Relaxed structures from a DFT study of Be on Sn's site in free-standing monolayer 1T-SnS2

They can include metastable forms and reference structures, such as a clean host or a free molecule. Learned potentials proposed many of the starting structures, and made any amorphous part.

A slab (BeS72Sn35, charge +1, net moment 1 μB), relaxed in HSE06:
108
Lattice="21.9573 0 0 -10.9787 19.0156 0 0 0 19" pbc="T T F"
S 10.88 16.883 7.878
S 5.566 1.097 8.038
S 3.721 4.289 8.049
S 10.99 10.559 8.043
S 14.644 10.577 8.039
S 9.093 13.586 7.985
S -5.498 13.745 8.035
S 5.448 13.689 8.049
S 12.773 13.804 8.037
S -7.315 16.938 8.025
S -3.655 16.917 8.04
S 16.483 1.011 8.116
S 1.939 1.141 8.082
S 9.181 1.072 8.055
S 12.814 1.055 8.069
S -0.015 4.231 8.11
S 7.362 4.249 8.063
S 11.016 4.231 8.062
S 14.683 4.208 8.069
S -1.82 7.374 8.103
S 1.844 7.402 8.059
S 5.515 7.403 8.06
S 9.176 7.399 8.058
S 12.837 7.386 8.052
S 16.498 7.37 8.066
S 3.647 10.547 8.054
S 7.307 10.528 8.051
S -3.66 10.558 8.059
S -0.014 10.553 8.063
S -1.846 13.731 8.052
S 1.8 13.72 8.06
S -0.017 16.904 8.064
S 3.611 16.898 8.103
S 7.139 16.948 8.07
S 18.423 4.149 8.155
S 10.159 18.584 8.784
Sn 9.021 15.627 9.444
Sn 3.749 0.041 9.474
Sn 7.347 0.017 9.503
Sn 10.953 0 9.521
Sn 1.931 3.227 9.495
Sn 5.545 3.197 9.519
Sn 9.179 3.184 9.52
Sn 12.821 3.176 9.521
Sn 16.486 3.164 9.526
Sn 11.004 6.347 9.511
Sn 14.654 6.341 9.509
Sn -3.653 6.368 9.548
Sn 0.055 6.388 9.533
Sn 3.707 6.363 9.519
Sn 7.355 6.352 9.522
Sn -5.493 9.531 9.502
Sn -1.835 9.524 9.528
Sn 1.83 9.513 9.511
Sn 5.493 9.488 9.518
Sn 9.168 9.503 9.51
Sn 12.824 9.513 9.492
Sn 3.618 12.639 9.505
Sn 7.28 12.598 9.507
Sn -7.332 12.715 9.477
Sn -3.678 12.689 9.5
Sn -0.028 12.671 9.508
Sn 10.991 12.669 9.483
Sn 5.393 15.749 9.516
Sn -1.856 15.848 9.502
Sn 1.77 15.822 9.528
Sn -9.146 15.933 9.516
Sn -5.494 15.869 9.48
Sn 3.554 18.995 9.56
Be 0.81 0.449 9.682
Sn 7.001 18.838 9.703
Sn -1.724 3.351 9.753
S 9.236 18.122 10.622
S 0.079 2.034 10.861
S 18.388 2.013 10.907
S -5.51 11.646 10.944
S 9.157 11.622 10.949
S 12.817 11.64 10.933
S -7.34 14.838 10.935
S -3.683 14.8 10.948
S 10.989 14.797 10.915
S -5.462 17.981 10.944
S -9.156 18.086 10.858
S 7.362 2.128 10.967
S 11.006 2.116 10.97
S 14.661 2.095 10.981
S 3.733 2.151 10.967
S 1.865 5.307 10.971
S 5.531 5.304 10.974
S 9.19 5.294 10.969
S 12.848 5.282 10.965
S 16.506 5.262 10.976
S -3.666 8.468 10.98
S 0.009 8.469 10.983
S 3.663 8.454 10.971
S 7.345 8.456 10.97
S 11.008 8.458 10.957
S 14.659 8.453 10.95
S -1.851 11.629 10.967
S 1.804 11.609 10.967
S 5.464 11.596 10.967
S 3.602 14.742 10.98
S 7.215 14.722 10.982
S -0.043 14.778 10.971
S 1.769 17.947 11.001
S -1.84 17.96 10.966
S -1.794 5.375 11.103
S 5.318 17.856 11.122

A slab (BeS72Sn35, net moment 2 μB), relaxed in HSE06:
108
Lattice="21.9573 0 0 -10.9787 19.0156 0 0 0 19" pbc="T T F"
S 1.828 1.044 7.876
S 5.517 1.062 7.918
S -5.473 13.713 7.938
S 12.818 13.709 7.917
S -7.28 16.881 7.863
S -3.633 16.901 7.939
S 10.989 16.914 7.876
S 9.173 1.059 7.972
S 12.853 1.061 8.047
S 3.618 4.217 7.96
S 7.319 4.229 7.955
S 10.998 4.221 7.999
S 1.798 7.379 8.002
S 5.473 7.393 7.966
S 9.15 7.395 7.965
S 12.823 7.381 7.999
S 16.488 7.355 8.048
S -3.652 10.543 7.997
S 14.65 10.542 7.971
S -0.007 10.554 7.998
S 3.651 10.569 7.978
S 7.313 10.58 7.964
S 10.976 10.563 7.952
S -1.817 13.727 7.974
S 1.836 13.745 7.997
S 5.487 13.77 7.999
S 9.136 13.776 7.958
S 0.022 16.908 7.995
S -0.118 4.179 8.119
S 14.681 4.202 8.087
S -1.841 7.362 8.071
S 3.683 16.93 8.067
S 7.302 17.032 8.118
S 16.578 1.048 8.214
S 18.361 4.136 8.215
Be -10.442 18.707 8.879
S 20.635 0.763 8.965
Sn -9.151 15.874 9.314
Sn -7.343 19.005 9.314
Sn 7.305 -0.001 9.393
Sn 1.796 3.082 9.398
Sn 5.47 3.159 9.383
Sn 9.136 3.17 9.421
Sn 3.648 6.317 9.423
Sn 7.309 6.338 9.405
Sn 10.969 6.345 9.433
Sn 1.832 9.508 9.441
Sn 5.489 9.509 9.415
Sn 9.145 9.518 9.404
Sn 12.802 9.52 9.42
Sn -7.325 12.691 9.391
Sn -3.663 12.682 9.417
Sn 0 12.678 9.437
Sn 3.661 12.676 9.438
Sn 7.333 12.699 9.42
Sn 10.979 12.7 9.381
Sn -1.835 15.848 9.417
Sn -5.495 15.85 9.36
Sn 9.208 15.921 9.398
Sn 10.965 0.001 9.451
Sn 12.798 3.176 9.492
Sn 0.015 6.343 9.514
Sn 14.628 6.345 9.492
Sn -5.496 9.52 9.452
Sn -1.83 9.513 9.471
Sn 1.826 15.845 9.468
Sn 5.494 15.832 9.51
Sn 16.46 3.175 9.624
Sn -3.669 6.361 9.554
Sn 3.636 19.014 9.551
Sn -1.812 3.274 9.82
Sn 7.238 18.949 9.82
S -9.306 18.051 10.582
S 3.657 2.081 10.823
S 7.3 2.11 10.849
S 9.161 11.633 10.849
S 12.801 11.639 10.847
S -7.336 14.821 10.804
S -3.676 14.8 10.847
S 11.006 14.809 10.821
S -5.524 17.958 10.805
S 10.951 2.115 10.902
S 1.84 5.242 10.89
S 5.486 5.267 10.852
S 9.133 5.286 10.868
S 12.784 5.297 10.922
S 3.664 8.444 10.87
S -3.677 8.501 10.941
S 0.014 8.475 10.923
S 7.318 8.453 10.857
S 10.969 8.465 10.867
S 14.623 8.476 10.902
S -5.505 11.648 10.869
S -1.836 11.637 10.891
S 1.831 11.622 10.887
S 5.499 11.623 10.868
S -0.016 14.788 10.89
S 3.647 14.767 10.92
S 7.359 14.802 10.887
S -1.86 17.959 10.869
S 1.779 17.951 10.939
S 14.595 2.113 11.003
S 16.446 5.321 11.004
S 18.275 2.127 11.137
S 0.041 2.194 11.069
S -1.841 5.422 11.089
S 5.362 17.899 11.087
S 9.099 17.885 11.07

A slab (BeS72Sn35), relaxed in HSE06:
108
Lattice="21.9573 0 0 -10.9787 19.0156 0 0 0 19" pbc="T T F"
S 2.022 1.243 7.837
S 10.646 16.636 7.828
S 10.202 18.619 7.815
S -7.319 16.927 7.866
S 5.592 1.113 7.959
S 9.211 1.073 8.045
S -0.02 4.302 8.011
S 3.743 4.334 7.996
S 1.863 7.436 8.043
S 16.494 7.37 8.048
S -3.665 10.565 8.032
S 14.627 10.566 8.019
S -5.509 13.733 7.971
S -1.836 13.735 8.032
S 12.736 13.745 7.983
S -3.641 16.923 7.98
S 12.874 1.038 8.105
S 18.402 4.141 8.118
S 11.033 4.223 8.079
S 14.713 4.178 8.092
S 7.375 4.259 8.059
S -1.831 7.401 8.065
S 5.53 7.428 8.087
S 9.177 7.404 8.094
S 12.836 7.378 8.062
S -0.004 10.569 8.061
S 3.665 10.563 8.102
S 7.312 10.553 8.13
S 10.965 10.561 8.079
S 1.821 13.727 8.102
S 0.008 16.901 8.071
S 16.617 0.946 8.236
S 5.455 13.698 8.155
S 9.061 13.691 8.156
S 3.647 16.872 8.164
S 7.193 16.87 8.229
Be 0.592 0.36 9.153
Sn 3.679 0.053 9.301
Sn 12.746 15.941 9.334
Sn 7.328 0.02 9.449
Sn 1.899 3.205 9.359
Sn 14.6 12.729 9.431
Sn -5.528 15.885 9.369
Sn 5.522 3.189 9.469
Sn 9.18 3.174 9.516
Sn 12.846 3.157 9.539
Sn 7.353 6.344 9.541
Sn 11.011 6.337 9.527
Sn 14.667 6.325 9.506
Sn -3.648 6.37 9.52
Sn 0.059 6.392 9.474
Sn 3.704 6.356 9.51
Sn -5.5 9.537 9.479
Sn -1.836 9.533 9.503
Sn 1.836 9.52 9.521
Sn 12.816 9.518 9.494
Sn -3.69 12.704 9.46
Sn -0.026 12.682 9.513
Sn 10.95 12.693 9.522
Sn -1.861 15.856 9.475
Sn -0.001 19.011 9.524
Sn 16.523 3.113 9.566
Sn 5.501 9.495 9.57
Sn 9.164 9.505 9.562
Sn 3.635 12.648 9.574
Sn 7.301 12.632 9.616
Sn 1.792 15.832 9.564
Sn 5.435 15.762 9.647
Sn 3.645 18.976 9.606
Sn -1.741 3.358 9.665
Sn 9.075 15.829 9.697
Sn 7.233 18.787 9.888
S 0.008 1.903 10.547
S -9.33 18.144 10.514
S -7.377 14.888 10.814
S -5.541 17.989 10.822
S 3.68 2.127 10.86
S 7.337 2.115 10.931
S 1.839 5.257 10.903
S 14.666 8.455 10.936
S -1.869 11.639 10.943
S 12.83 11.644 10.923
S -5.522 11.667 10.902
S -3.722 14.822 10.883
S 11.043 14.804 10.945
S -1.868 17.964 10.934
S 11.004 2.11 10.975
S 14.672 2.103 11.017
S 18.424 2.084 10.974
S 5.519 5.277 10.964
S 9.193 5.276 10.98
S 12.86 5.277 10.972
S 16.526 5.269 10.964
S -1.777 5.376 11.04
S 3.649 8.431 10.988
S 7.344 8.432 11.014
S 11.026 8.444 10.979
S -3.667 8.478 10.951
S -0.001 8.462 10.955
S 1.787 11.606 10.993
S 5.456 11.572 11.043
S 9.176 11.59 11.031
S -0.062 14.787 10.971
S 1.772 17.95 11.019
S 3.587 14.742 11.055
S 7.261 14.696 11.101
S 9.071 17.853 11.113
S 5.328 17.884 11.185

A slab (BeS72Sn35, charge -1, net moment 1 μB), relaxed in HSE06:
108
Lattice="21.9573 0 0 -10.9787 19.0156 0 0 0 19" pbc="T T F"
S -1.841 13.74 7.947
S 1.741 1.015 8.034
S 20.184 1.023 8.029
S 5.466 1.059 7.955
S 9.148 1.057 7.954
S 12.835 1.051 7.98
S 0.003 4.231 8.026
S 3.599 4.188 8.024
S 7.309 4.224 7.96
S 10.991 4.22 7.963
S 14.671 4.207 7.99
S -1.823 7.391 7.986
S 1.813 7.395 7.975
S 5.477 7.386 7.964
S 9.149 7.395 7.96
S 12.82 7.388 7.964
S 16.487 7.375 7.981
S -3.665 10.566 7.956
S -0.009 10.567 7.955
S 3.651 10.568 7.95
S 7.321 10.579 7.964
S 10.976 10.575 7.961
S 14.637 10.565 7.955
S -5.501 13.742 7.952
S 1.822 13.739 7.954
S 5.481 13.748 7.975
S 9.152 13.807 8.026
S 12.795 13.755 7.957
S -7.333 16.91 7.956
S -3.673 16.909 7.951
S -0.004 16.906 7.955
S 3.667 16.899 7.985
S 7.316 16.897 8.027
S 10.97 17.004 8.041
S 16.544 1.024 8.055
S 18.364 4.176 8.055
Be 21.929 0.021 8.378
Sn 3.615 0.011 9.392
Sn 7.304 0.009 9.396
Sn 10.986 0.001 9.408
Sn 5.461 3.173 9.414
Sn 9.148 3.17 9.402
Sn 12.832 3.162 9.422
Sn -3.633 6.308 9.45
Sn 3.638 6.33 9.426
Sn 7.312 6.337 9.408
Sn 10.984 6.336 9.405
Sn 14.657 6.322 9.423
Sn -5.487 9.501 9.409
Sn -1.832 9.501 9.413
Sn 1.827 9.505 9.407
Sn 5.482 9.512 9.402
Sn 9.147 9.515 9.408
Sn 12.807 9.509 9.403
Sn -3.667 12.679 9.399
Sn -0.003 12.679 9.397
Sn 3.66 12.681 9.406
Sn 7.316 12.7 9.426
Sn 10.961 12.7 9.416
Sn 14.623 12.687 9.397
Sn -5.503 15.855 9.406
Sn -1.835 15.852 9.398
Sn 1.834 15.852 9.412
Sn 12.777 15.882 9.396
Sn 3.698 19.008 9.449
Sn 16.522 3.138 9.464
Sn -0.001 6.324 9.466
Sn 5.5 15.854 9.466
Sn -1.726 3.09 9.56
Sn 1.743 3.131 9.552
Sn 9.137 15.941 9.557
Sn 7.438 18.965 9.561
S 7.315 2.113 10.848
S -5.502 11.634 10.847
S -1.838 11.632 10.849
S 1.822 11.625 10.849
S 12.806 11.625 10.85
S -3.668 14.795 10.847
S -0.014 14.792 10.848
S -1.848 17.964 10.846
S 3.676 2.08 10.881
S 10.974 2.114 10.856
S 14.637 2.115 10.893
S -1.834 5.326 10.926
S 1.861 5.34 10.916
S 5.498 5.283 10.867
S 9.15 5.282 10.853
S 12.806 5.284 10.864
S 16.466 5.282 10.894
S -3.668 8.471 10.869
S 0.001 8.479 10.873
S 3.667 8.467 10.857
S 7.319 8.451 10.852
S 10.98 8.451 10.853
S 14.635 8.455 10.857
S 5.479 11.606 10.857
S 9.152 11.612 10.868
S 7.283 14.732 10.918
S -7.328 14.809 10.854
S 3.636 14.776 10.873
S 11.015 14.792 10.884
S 5.447 17.941 10.926
S -5.509 17.959 10.852
S 1.807 17.957 10.867
S 18.321 2.1 10.951
S 0.035 2.243 11.049
S -8.982 17.866 11.025
S 9.047 17.865 11.053

A slab (BeS72Sn35, charge -1, net moment 1 μB), relaxed in HSE06:
108
Lattice="21.9573 0 0 -10.9787 19.0156 0 0 0 19" pbc="T T F"
S 5.584 1.15 7.773
S 7.303 10.532 7.82
S 3.635 10.559 7.825
S 5.456 13.729 7.831
S 9.122 13.686 7.819
S -7.282 16.958 7.831
S 10.843 16.955 7.843
S 9.184 1.061 7.877
S 12.853 1.052 7.926
S 7.33 4.234 7.874
S 11.014 4.215 7.887
S 14.695 4.2 7.946
S -1.813 7.381 7.914
S 1.798 7.384 7.883
S 5.472 7.36 7.854
S 9.163 7.378 7.855
S 12.837 7.379 7.885
S 16.494 7.37 7.912
S -3.662 10.572 7.866
S -0.018 10.57 7.856
S 10.989 10.553 7.856
S 14.637 10.579 7.885
S -5.504 13.74 7.864
S -1.846 13.748 7.86
S 1.807 13.75 7.852
S 12.793 13.767 7.906
S -3.668 16.923 7.881
S -0.002 16.92 7.891
S 3.652 16.921 7.909
S 7.273 16.922 7.916
S 16.539 1.048 8.005
S 0.012 4.193 8.03
S 3.587 4.158 7.973
S 18.388 4.15 8.052
S 1.66 0.915 8.209
S 20.276 0.99 8.191
Be 10.924 18.817 8.85
Sn 3.805 0.096 9.081
Sn 7.349 0.008 9.312
Sn 5.488 3.22 9.349
Sn 9.17 3.178 9.321
Sn 3.639 6.343 9.327
Sn 7.325 6.343 9.313
Sn 10.999 6.336 9.323
Sn -5.486 9.517 9.327
Sn -1.836 9.506 9.323
Sn 1.819 9.504 9.298
Sn 5.472 9.5 9.273
Sn 9.146 9.495 9.288
Sn 12.819 9.507 9.323
Sn 7.291 12.65 9.269
Sn -3.678 12.689 9.314
Sn -0.013 12.68 9.3
Sn 3.646 12.67 9.279
Sn 10.961 12.661 9.315
Sn -5.54 15.847 9.318
Sn 1.827 15.846 9.334
Sn 5.483 15.827 9.336
Sn 9.124 15.784 9.256
Sn -1.842 15.85 9.324
Sn 11.004 0.004 9.352
Sn 12.846 3.165 9.366
Sn -3.63 6.33 9.389
Sn 0.004 6.323 9.415
Sn 14.665 6.328 9.362
Sn -7.34 12.711 9.35
Sn 12.664 15.895 9.358
Sn 3.703 19.008 9.401
Sn 16.531 3.158 9.455
Sn 7.394 19.003 9.467
Sn -1.72 3.118 9.626
Sn 1.76 3.139 9.586
S 7.313 8.447 10.738
S 3.678 8.49 10.747
S 1.824 11.628 10.739
S 5.474 11.599 10.723
S 9.116 11.575 10.733
S 7.273 14.704 10.744
S -5.574 18.013 10.717
S 3.735 2.031 10.793
S 7.332 2.112 10.757
S 10.983 2.117 10.793
S 5.517 5.303 10.789
S 9.16 5.284 10.767
S 12.81 5.284 10.798
S 10.976 8.445 10.758
S -3.672 8.499 10.79
S 0.006 8.498 10.787
S 14.638 8.457 10.784
S -5.496 11.632 10.77
S -1.839 11.642 10.757
S 12.793 11.605 10.775
S 10.864 14.682 10.799
S -7.266 14.778 10.814
S -3.673 14.816 10.76
S -0.012 14.79 10.767
S 3.64 14.763 10.764
S 1.826 17.948 10.812
S -1.844 17.971 10.786
S 14.641 2.104 10.853
S 16.464 5.302 10.854
S -1.859 5.397 10.897
S 1.914 5.4 10.864
S 5.49 17.904 10.854
S 10.924 18.378 10.885
S 18.297 2.083 10.965
S 9.037 17.644 11.029
S 0.052 2.598 11.227

A slab (BeS72Sn35, charge -2), relaxed in HSE06:
108
Lattice="21.9573 0 0 -10.9787 19.0156 0 0 0 19" pbc="T T F"
S 1.764 1.091 7.901
S 5.478 1.063 7.893
S 9.162 1.051 7.904
S 7.323 4.221 7.894
S 11.011 4.21 7.914
S 1.803 7.398 7.922
S 5.483 7.39 7.891
S 9.162 7.389 7.892
S 12.839 7.376 7.914
S -3.66 10.562 7.912
S -0.014 10.568 7.907
S 3.647 10.572 7.886
S 7.322 10.574 7.892
S 10.985 10.564 7.895
S 14.65 10.556 7.903
S -5.497 13.736 7.886
S -1.838 13.739 7.896
S 1.821 13.745 7.908
S 12.797 13.741 7.893
S 5.474 13.756 7.923
S -7.329 16.909 7.852
S -3.665 16.909 7.886
S 0.003 16.905 7.912
S 10.915 16.943 7.902
S 12.862 1.043 7.956
S -0.02 4.224 8.028
S 3.61 4.203 7.955
S 14.702 4.189 7.979
S -1.82 7.383 7.964
S 16.507 7.357 7.955
S 9.144 13.79 7.956
S 3.677 16.902 7.966
S 7.311 16.922 8.031
S 16.598 1.018 8.091
S 18.396 4.134 8.09
S 20.385 0.909 8.303
Be -10.685 18.847 8.841
Sn 3.543 0.018 9.316
Sn 7.277 0.008 9.339
Sn 5.458 3.164 9.346
Sn 9.151 3.164 9.343
Sn 7.318 6.332 9.336
Sn 10.994 6.33 9.346
Sn 1.83 9.502 9.348
Sn 5.486 9.51 9.33
Sn 9.155 9.513 9.337
Sn 12.815 9.51 9.343
Sn -3.677 12.688 9.345
Sn -0.006 12.681 9.348
Sn 3.665 12.681 9.349
Sn 10.968 12.708 9.347
Sn 14.611 12.71 9.339
Sn -5.534 15.873 9.321
Sn -1.847 15.857 9.345
Sn 12.736 15.939 9.316
Sn 10.985 -0.001 9.366
Sn 12.847 3.155 9.39
Sn -3.617 6.297 9.44
Sn 0.01 6.311 9.448
Sn 3.645 6.328 9.356
Sn 14.67 6.314 9.39
Sn -5.484 9.504 9.366
Sn -1.831 9.499 9.376
Sn 7.321 12.696 9.358
Sn 1.838 15.853 9.377
Sn 3.718 19 9.441
Sn 1.759 3.106 9.493
Sn 16.548 3.124 9.493
Sn 5.519 15.853 9.451
Sn 9.17 15.941 9.495
Sn -1.691 3.056 9.638
Sn 7.488 18.953 9.64
S -9.405 18.108 10.574
S 3.703 2.095 10.829
S 7.325 2.118 10.788
S 10.976 2.114 10.81
S 5.517 5.288 10.795
S 9.16 5.281 10.788
S 12.808 5.283 10.823
S 7.328 8.447 10.778
S 10.986 8.443 10.788
S -3.671 8.486 10.835
S 0.011 8.489 10.831
S 3.681 8.472 10.788
S 14.636 8.454 10.81
S -5.51 11.645 10.791
S -1.842 11.639 10.799
S 1.826 11.624 10.792
S 5.482 11.593 10.789
S 9.158 11.595 10.796
S 12.808 11.614 10.789
S -7.354 14.834 10.765
S -3.685 14.806 10.779
S -0.021 14.792 10.799
S 3.633 14.763 10.833
S 11.017 14.763 10.83
S -5.545 17.969 10.765
S -1.861 17.966 10.791
S 1.795 17.953 10.836
S 14.631 2.111 10.887
S 16.467 5.291 10.887
S -1.831 5.358 10.935
S 1.899 5.355 10.862
S 7.291 14.695 10.864
S 5.424 17.924 10.937
S 18.318 2.103 11.025
S 0.11 2.385 11.146
S 8.969 17.729 11.148

A slab (BeS72Sn35, charge +2), relaxed in rev-vdW-DF2:
108
Lattice="22.0974 0 0 -11.0487 19.1369 0 0 0 19" pbc="T T F"
S 11.057 10.636 7.942
S 9.131 13.729 7.893
S 10.891 17.002 7.853
S 1.92 1.121 8.03
S 5.6 1.099 7.955
S 9.245 1.074 7.971
S 12.911 1.053 7.992
S -0.009 4.243 8.03
S 14.786 4.224 7.988
S 3.742 4.308 7.957
S 7.412 4.274 7.965
S 11.091 4.254 7.969
S -1.835 7.415 8.032
S 1.851 7.445 7.98
S 9.235 7.447 7.956
S 12.922 7.438 7.963
S 16.606 7.415 7.995
S 5.547 7.452 7.966
S -3.687 10.629 7.994
S -0.017 10.622 7.996
S 3.672 10.622 7.981
S 7.348 10.603 7.954
S 14.726 10.66 7.969
S -5.544 13.846 7.978
S -1.859 13.82 7.991
S 1.818 13.816 8.004
S 5.488 13.803 7.998
S 12.831 13.932 7.972
S -7.359 17.049 7.959
S -3.676 17.023 7.972
S -0.001 17.007 7.998
S 16.616 0.989 8.062
S 18.535 4.144 8.086
S 3.665 17.001 8.052
S 7.288 17.035 8.06
S 10.211 18.716 8.799
Sn 3.786 0.049 9.437
Sn 1.948 3.251 9.442
Sn 11.075 6.386 9.448
Sn 9.222 9.557 9.439
Sn 12.902 9.574 9.44
Sn 11.055 12.744 9.416
Sn 9.048 15.715 9.387
Sn 7.402 0.02 9.459
Sn 11.027 0.001 9.479
Sn 5.586 3.221 9.459
Sn 9.24 3.205 9.461
Sn 12.902 3.197 9.468
Sn 16.587 3.187 9.493
Sn -3.673 6.407 9.519
Sn 0.052 6.425 9.496
Sn 3.729 6.4 9.465
Sn 7.401 6.39 9.457
Sn 14.747 6.383 9.463
Sn 5.522 9.541 9.464
Sn -5.528 9.591 9.47
Sn -1.849 9.581 9.497
Sn 1.837 9.568 9.473
Sn -0.034 12.748 9.482
Sn 3.63 12.712 9.482
Sn 7.309 12.662 9.455
Sn -7.375 12.799 9.452
Sn -3.701 12.769 9.476
Sn 5.41 15.848 9.533
Sn -1.865 15.949 9.473
Sn 1.778 15.919 9.509
Sn -5.519 15.976 9.457
Sn -9.179 16.053 9.493
Sn 3.58 19.118 9.529
Be 0.829 0.46 9.677
Sn -1.729 3.353 9.7
Sn 7.065 18.985 9.722
S 9.335 18.124 10.656
S 0.076 2.027 10.863
S 18.506 2.024 10.948
S 7.411 2.146 10.949
S 5.569 5.339 10.95
S 9.25 5.333 10.942
S 12.928 5.317 10.946
S 7.392 8.518 10.941
S 11.073 8.523 10.929
S 14.742 8.514 10.941
S 9.213 11.712 10.915
S 12.879 11.736 10.92
S 10.957 14.96 10.863
S -5.494 18.099 10.945
S -9.223 18.213 10.864
S 11.081 2.132 10.955
S 14.766 2.108 10.977
S 3.753 2.17 10.95
S 1.878 5.331 10.959
S 16.609 5.292 10.975
S -3.691 8.52 10.983
S 0.006 8.516 10.982
S 3.688 8.506 10.958
S -5.552 11.721 10.951
S -1.867 11.699 10.975
S 1.812 11.675 10.973
S 5.502 11.669 10.964
S 3.616 14.826 11.009
S 7.314 14.842 10.98
S -7.402 14.935 10.951
S -3.711 14.896 10.958
S -0.044 14.87 10.982
S -1.844 18.078 10.963
S 1.793 18.056 11.003
S -1.804 5.385 11.092
S 5.379 17.957 11.147

A slab (BeS72Sn35, charge +1, net moment 1 μB), relaxed in rev-vdW-DF2:
108
Lattice="22.0974 0 0 -11.0487 19.1369 0 0 0 19" pbc="T T F"
S 10.831 16.858 7.773
S 1.989 1.177 7.925
S -7.347 17.041 7.905
S 5.622 1.108 7.957
S 9.263 1.077 8.014
S -0.019 4.279 8.023
S 3.753 4.334 7.979
S 7.418 4.283 8.016
S 11.098 4.254 8.032
S 12.917 7.435 8.021
S 16.601 7.414 8.03
S 1.86 7.461 8.023
S 5.555 7.47 8.038
S 9.233 7.457 8.036
S -3.686 10.626 8.022
S -0.009 10.626 8.044
S 11.038 10.646 8.026
S 14.722 10.646 7.999
S -5.539 13.829 7.977
S -1.85 13.818 8.023
S 12.821 13.876 7.976
S -3.662 17.025 7.98
S 0.006 17.005 8.048
S 12.941 1.046 8.064
S 14.797 4.211 8.055
S 18.513 4.153 8.108
S -1.84 7.428 8.057
S 3.679 10.626 8.064
S 7.354 10.629 8.068
S 1.826 13.812 8.075
S 5.484 13.79 8.11
S 9.117 13.796 8.076
S 3.662 16.986 8.131
S 16.684 0.964 8.182
S 7.237 16.985 8.172
S 10.242 18.738 8.281
Sn 3.755 0.045 9.386
Be 0.718 0.393 9.428
Sn 1.926 3.234 9.416
Sn -9.216 16.048 9.413
Sn -5.534 15.978 9.43
Sn 7.394 0.019 9.475
Sn 5.572 3.214 9.481
Sn 9.24 3.201 9.51
Sn 12.914 3.188 9.533
Sn -3.675 6.404 9.546
Sn 0.051 6.421 9.51
Sn 3.726 6.396 9.512
Sn 7.4 6.39 9.523
Sn 11.076 6.385 9.513
Sn 14.752 6.374 9.511
Sn -5.532 9.592 9.499
Sn -1.849 9.582 9.529
Sn 1.84 9.569 9.531
Sn 9.221 9.568 9.535
Sn 12.897 9.581 9.492
Sn -7.389 12.805 9.461
Sn -3.706 12.773 9.492
Sn -0.031 12.752 9.531
Sn 11.035 12.772 9.505
Sn -1.867 15.952 9.501
Sn -0.009 19.135 9.529
Sn 16.605 3.156 9.57
Sn 5.528 9.551 9.553
Sn 3.64 12.718 9.573
Sn 7.327 12.698 9.592
Sn 9.071 15.849 9.625
Sn 1.787 15.925 9.574
Sn 5.431 15.854 9.632
Sn 3.625 19.105 9.61
Sn -1.753 3.35 9.695
Sn 7.172 18.936 9.865
S 0.036 1.935 10.716
S -9.31 18.234 10.709
S 3.725 2.148 10.934
S -7.414 14.965 10.911
S 9.206 18.036 10.934
S -5.531 18.098 10.92
S 7.395 2.138 10.976
S 11.073 2.129 11.008
S 18.516 2.075 11.024
S 1.862 5.299 10.97
S 5.559 5.32 10.995
S 9.248 5.322 11.001
S 12.931 5.317 11.003
S 16.616 5.303 11.016
S -3.692 8.521 11.011
S -0.001 8.507 11.015
S 3.677 8.489 11.022
S 7.39 8.502 11.026
S 11.084 8.514 10.998
S 14.748 8.514 10.98
S -5.556 11.731 10.966
S -1.878 11.702 11.005
S 1.799 11.671 11.038
S 9.227 11.692 11.032
S 12.898 11.731 10.963
S -3.73 14.905 10.96
S -0.059 14.873 11.027
S 11.056 14.938 10.952
S -1.863 18.079 10.991
S 14.757 2.115 11.051
S -1.795 5.382 11.1
S 5.492 11.654 11.066
S 3.604 14.829 11.093
S 7.297 14.816 11.122
S 1.78 18.062 11.063
S 5.352 17.979 11.227
